Relaxed structures: Pbcn MgNb2O6(110) on Pbcn CaNb2O6(010)

1 cell of MgNb2O6(110) on 1 of CaNb2O6(010), with [001] along [001]; the film is strained by +3.8% and −1.8% in the plane and −0.5% along its normal. The learned potential PET-MAD placed the film on the substrate, for up to three pairs of terminations. DFT then relaxed up to 6 Å on each side of the interface, with the rest of the substrate held and the rest of the film rigid, and the same atoms of each slab alone.

The interface (14 Ca, 16 Mg, 60 Nb and 180 O atoms), relaxed in r2SCAN+rVV10:
270
Lattice="5.2063 0 0 0 14.9812 0 0 0 53.76" pbc="T T F"
O 0.32 1.59 6.541
O 2.274 13.392 6.543
O 4.796 6.008 6.787
O 3.007 8.973 6.783
O 2.954 3.638 6.981
O 4.852 11.348 6.98
Nb 1.454 2.492 7.566
Ca 1.3 7.485 7.551
Nb 1.143 12.488 7.571
Ca 3.902 14.978 7.745
Nb 4.035 4.93 7.968
Nb 3.771 10.048 7.965
O 0.427 3.802 8.485
O 2.174 11.177 8.485
O 2.224 1.213 8.578
O 2.556 5.975 8.634
O 0.049 9.008 8.627
O 0.377 13.768 8.584
O 5.184 6.03 9.478
O 2.627 8.95 9.476
O 4.765 1.37 9.606
O 3.041 13.609 9.603
O 3.139 3.835 9.878
O 4.67 11.148 9.878
Nb 1.456 5.067 10.186
Nb 1.146 9.915 10.183
Ca 1.302 -0.001 10.388
Ca 3.904 7.488 10.704
Nb 4.148 2.488 10.86
Nb 3.663 12.495 10.859
O 0.608 3.67 11.217
O 1.998 11.311 11.215
O 2.091 6.205 11.402
O 0.514 8.775 11.399
O 2.679 1.481 11.569
O 5.131 13.501 11.569
O 0.059 1.481 12.345
O 2.544 13.5 12.345
O 4.716 6.162 12.497
O 3.093 8.819 12.497
O 3.25 3.636 12.747
O 4.56 11.345 12.747
Nb 1.562 2.472 13.03
Nb 1.041 12.509 13.03
Ca 1.302 7.491 13.243
Ca 3.905 0 13.537
Nb 4.165 5.018 13.75
Nb 3.644 9.963 13.75
O 0.647 3.854 14.033
O 1.956 11.127 14.033
O 2.113 1.329 14.282
O 0.49 13.652 14.282
O 2.663 6.01 14.434
O 5.147 8.972 14.434
O 0.059 6.01 15.214
O 2.544 8.972 15.214
O 4.716 1.329 15.365
O 3.093 13.652 15.365
O 3.25 3.854 15.615
O 4.56 11.127 15.615
Nb 1.562 5.018 15.898
Nb 1.041 9.963 15.898
Ca 1.302 0 16.111
Ca 3.905 7.491 16.405
Nb 4.165 2.472 16.618
Nb 3.644 12.509 16.618
O 0.647 3.636 16.901
O 1.956 11.345 16.901
O 2.113 6.162 17.151
O 0.49 8.819 17.151
O 2.663 1.481 17.303
O 5.147 13.5 17.303
O 0.059 1.481 18.082
O 2.544 13.5 18.082
O 4.716 6.162 18.234
O 3.093 8.819 18.234
O 3.25 3.636 18.483
O 4.56 11.345 18.483
Nb 1.562 2.472 18.767
Nb 1.041 12.509 18.767
Ca 1.302 7.491 18.98
Ca 3.905 0 19.273
Nb 4.165 5.018 19.486
Nb 3.644 9.963 19.486
O 0.647 3.854 19.769
O 1.956 11.127 19.769
O 2.113 1.329 20.019
O 0.49 13.652 20.019
O 2.663 6.01 20.171
O 5.147 8.972 20.171
O 0.05 6.029 20.969
O 2.548 8.959 20.986
O 3.036 13.618 20.991
O 4.758 1.322 21.093
O 4.53 11.113 21.338
O 3.293 3.863 21.351
Nb 1.579 5.065 21.639
Nb 1.007 9.901 21.627
Ca 1.327 0.033 21.849
Nb 4.258 2.508 22.337
Ca 3.883 7.487 22.306
Nb 3.549 12.497 22.265
O 0.735 3.625 22.612
O 1.874 11.353 22.61
O 2.112 6.192 22.903
O 0.421 8.841 22.923
O 2.778 1.454 23.018
O 5.025 13.543 22.958
O 2.458 13.546 23.667
O 0.179 1.474 23.844
O 4.798 6.183 24.029
O 3.45 3.617 24.14
O 4.452 11.345 24.207
O 2.873 8.968 24.273
Nb 0.936 12.479 24.276
Nb 1.721 2.467 24.474
Ca 3.92 14.964 24.84
Ca 1.226 7.581 24.883
Nb 4.256 4.948 25.236
O 1.013 3.983 25.453
Nb 3.646 10.097 25.47
O 1.738 11.283 25.561
O 2.465 1.513 25.738
O 0.521 13.556 25.659
O 2.711 5.837 25.827
O 4.87 8.944 26.121
O 0.229 6.331 26.588
O 2.951 13.881 26.662
O 4.498 4.082 27.126
O 2.35 8.553 27.231
O 3.486 11.227 27.191
Nb 1.872 12.54 27.225
Nb 1.395 5.018 27.27
O 0.304 0.968 27.404
Mg 3.992 7.409 27.395
O 0.238 13.057 28.143
Mg 4.208 14.56 28.064
O 2.016 3.326 28.22
O 2.832 5.826 28.241
O 0.841 10.722 28.403
Nb 1.219 1.619 28.782
Nb 1.56 9.008 28.822
O 5.094 8.11 28.939
O 2.873 0.685 28.98
O 2.768 12.801 29.04
Nb 3.994 4.314 29.074
O 0.398 5.303 29.112
Nb 4.331 11.585 29.114
O 4.769 2.601 29.605
O 3.289 10.024 29.603
O 0.239 0.161 29.966
O 2.454 7.696 30.071
O 3.15 4.819 30.628
O 4.941 12.294 30.674
Mg 1.431 13.474 30.731
Nb 3.892 0.97 30.845
Mg 1.458 5.973 30.771
Nb 4.098 8.41 30.836
O 2.183 2.079 30.936
O 0.59 9.563 30.948
O 4.889 6.912 31.45
O 3.143 14.423 31.453
O 0.567 4.385 31.835
O 2.269 11.867 31.812
O 4.878 1.74 32.312
O 3.156 9.225 32.315
Nb 1.405 2.934 32.483
Mg 4.02 5.323 32.484
Nb 1.427 10.422 32.483
Mg 4.018 12.813 32.486
O 2.25 6.432 32.665
O 0.582 13.925 32.664
O 3.059 3.622 33.192
O 4.978 11.11 33.192
O 2.273 1.209 33.662
O 0.555 8.696 33.658
O 4.981 6.054 34.199
Nb 1.429 7.035 34.156
O 3.059 13.545 34.199
Nb 1.404 14.526 34.157
O 0.456 3.184 34.324
O 2.374 10.673 34.326
Nb 4.008 2.203 34.369
Nb 4.031 9.694 34.368
O 4.875 0.54 34.865
O 3.164 8.031 34.865
O 2.377 5.62 35.334
O 0.456 13.11 35.332
O 3.184 2.804 35.86
O 4.853 10.295 35.861
Mg 1.415 3.916 36.038
Nb 4.032 6.307 36.042
Mg 1.417 11.405 36.041
Nb 4.005 13.795 36.042
O 2.273 0.007 36.211
O 0.557 7.502 36.21
O 4.862 4.847 36.702
O 3.176 12.336 36.704
O 0.573 2.312 37.07
O 2.258 9.801 37.074
O 3.156 7.145 37.565
O 4.878 14.641 37.562
Nb 1.405 0.854 37.733
Mg 4.02 3.243 37.734
Nb 1.427 8.342 37.733
Mg 4.018 10.732 37.736
O 2.25 4.352 37.915
O 0.582 11.845 37.914
O 3.059 1.542 38.442
O 4.978 9.03 38.443
O 0.555 6.616 38.908
O 2.273 14.11 38.912
O 4.981 3.974 39.449
Nb 1.429 4.955 39.406
O 3.059 11.465 39.449
Nb 1.404 12.446 39.407
Nb 4.008 0.123 39.619
O 0.456 1.104 39.574
Nb 4.031 7.614 39.618
O 2.374 8.593 39.576
O 3.164 5.951 40.116
O 4.875 13.441 40.116
O 2.377 3.54 40.584
O 0.456 11.03 40.582
O 3.184 0.724 41.111
O 4.853 8.215 41.111
Mg 1.415 1.837 41.289
Nb 4.032 4.227 41.292
Mg 1.417 9.325 41.291
Nb 4.005 11.715 41.293
O 0.557 5.422 41.461
O 2.273 12.908 41.461
O 4.846 2.754 41.932
O 3.191 10.243 41.934
O 0.565 0.213 42.287
O 2.267 7.703 42.29
O 3.193 5.074 42.812
O 4.844 12.566 42.811
Mg 4 1.14 42.935
Mg 4.037 8.63 42.935
Nb 1.477 6.232 42.958
Nb 1.353 13.723 42.958
O 2.254 2.267 43.249
O 0.58 9.756 43.249
O 5.054 6.959 43.731
O 2.984 14.45 43.732
O 0.596 4.521 44.127
O 2.236 12.013 44.131
O 5.094 1.686 44.586
O 2.947 9.175 44.589
Nb 1.582 2.987 44.791
O 2.436 6.443 44.842
Nb 1.25 10.478 44.792
O 0.395 13.936 44.84
Nb 4.15 5.545 44.916
Nb 3.887 13.038 44.918
O 3.208 3.881 45.417
O 4.831 11.372 45.418
O 2.439 1.537 46.023
O 0.391 9.029 46.024
Nb 4.358 1.954 46.282
Mg 1.368 7.322 46.297
Nb 3.678 9.444 46.286
Mg 1.461 14.813 46.297
O 4.972 6.165 46.357
O 3.065 13.655 46.36
O 0.398 3.304 46.527
O 2.434 10.796 46.527
O 5.102 0.614 47.221
O 2.937 8.102 47.223

The strained slab of Pbcn MgNb2O6(110) alone (16 Mg, 32 Nb and 96 O atoms), relaxed in r2SCAN+rVV10:
144
Lattice="5.2063 0 0 0 14.9812 0 0 0 34.56" pbc="T T F"
O 0.337 6.538 6.955
O 2.498 14.028 6.957
O 5.021 3.847 7.638
O 3.021 11.338 7.639
O 0.464 0.997 7.809
O 2.371 8.488 7.809
Nb 1.079 5.184 7.868
Mg 3.974 7.323 7.875
Nb 1.756 12.674 7.87
Mg 4.068 14.813 7.876
O 2.992 5.628 8.166
O 5.049 13.118 8.168
O 2.223 3.282 8.744
O 0.612 10.773 8.744
Nb 1.285 1.619 9.249
Nb 1.55 9.109 9.249
O 2.999 0.709 9.328
O 5.042 8.2 9.327
Nb 3.86 4.179 9.37
Nb 4.182 11.67 9.372
O 0.341 5.464 9.568
O 2.494 12.954 9.57
O 4.838 2.631 10.038
O 3.204 10.121 10.04
O 0.383 0.196 10.437
O 2.452 7.687 10.437
O 3.186 4.883 10.922
O 4.857 12.373 10.924
Nb 3.956 0.928 11.2
Mg 1.441 6.016 11.222
Nb 4.086 8.419 11.2
Mg 1.396 13.507 11.223
O 0.59 9.575 11.35
O 2.244 2.084 11.35
O 4.874 6.947 11.873
O 3.169 14.438 11.875
O 0.591 4.4 12.228
O 2.245 11.889 12.23
O 4.88 1.738 12.704
O 3.159 9.223 12.706
Nb 1.408 2.932 12.874
Mg 4.023 5.321 12.875
Nb 1.429 10.42 12.874
Mg 4.02 12.81 12.877
O 2.253 6.429 13.056
O 0.585 13.923 13.055
O 3.062 3.62 13.583
O 4.98 11.108 13.584
O 0.557 8.694 14.049
O 2.275 1.207 14.054
Nb 1.431 7.033 14.547
Nb 1.406 14.524 14.548
O 4.984 6.052 14.59
O 3.061 13.543 14.591
O 0.458 3.182 14.715
O 2.377 10.671 14.717
Nb 4.01 2.201 14.76
Nb 4.033 9.692 14.759
O 4.877 0.537 15.257
O 3.166 8.029 15.257
O 2.379 5.618 15.725
O 0.458 13.108 15.724
O 3.187 2.802 16.252
O 4.856 10.292 16.253
Mg 1.418 3.914 16.43
Nb 4.035 6.305 16.433
Mg 1.419 11.403 16.432
Nb 4.008 13.793 16.434
O 2.276 0.005 16.602
O 0.559 7.5 16.602
O 4.865 4.845 17.093
O 3.179 12.334 17.095
O 0.576 2.31 17.462
O 2.26 9.799 17.465
O 3.159 7.143 17.956
O 4.88 14.639 17.954
Nb 1.408 0.852 18.124
Mg 4.023 3.241 18.125
Nb 1.429 8.34 18.124
Mg 4.02 10.73 18.128
O 2.253 4.349 18.306
O 0.585 11.843 18.305
O 3.062 1.54 18.834
O 4.98 9.028 18.834
O 0.557 6.614 19.3
O 2.275 14.108 19.304
O 4.984 3.972 19.84
Nb 1.431 4.953 19.797
O 3.061 11.463 19.841
Nb 1.406 12.444 19.798
Nb 4.01 0.12 20.01
O 0.458 1.102 19.965
Nb 4.033 7.612 20.01
O 2.377 8.591 19.967
O 3.166 5.949 20.507
O 4.877 13.439 20.507
O 2.379 3.538 20.975
O 0.458 11.028 20.974
O 3.187 0.722 21.502
O 4.856 8.213 21.503
Mg 1.418 1.834 21.68
Nb 4.035 4.225 21.684
Mg 1.419 9.323 21.683
Nb 4.008 11.713 21.684
O 0.559 5.42 21.852
O 2.276 12.906 21.853
O 4.849 2.752 22.323
O 3.194 10.241 22.325
O 0.567 0.211 22.678
O 2.269 7.701 22.682
O 3.196 5.072 23.204
O 4.847 12.564 23.202
Mg 4.002 1.137 23.326
Nb 1.48 6.229 23.35
Mg 4.04 8.627 23.326
Nb 1.355 13.721 23.349
O 2.256 2.265 23.64
O 0.582 9.754 23.641
O 5.057 6.957 24.122
O 2.986 14.447 24.123
O 0.598 4.519 24.519
O 2.239 12.011 24.522
O 5.096 1.684 24.977
O 2.949 9.172 24.98
Nb 1.584 2.985 25.182
O 2.438 6.441 25.233
Nb 1.252 10.476 25.183
O 0.397 13.934 25.232
Nb 4.153 5.543 25.307
Nb 3.889 13.036 25.309
O 3.211 3.879 25.809
O 4.833 11.37 25.809
O 2.442 1.535 26.414
O 0.393 9.026 26.416
Nb 4.361 1.952 26.674
O 4.974 6.163 26.749
Mg 1.37 7.32 26.688
Nb 3.68 9.442 26.677
Mg 1.464 14.811 26.689
O 3.067 13.652 26.752
O 0.401 3.302 26.919
O 2.436 10.793 26.919
O 5.104 0.612 27.612
O 2.939 8.1 27.614
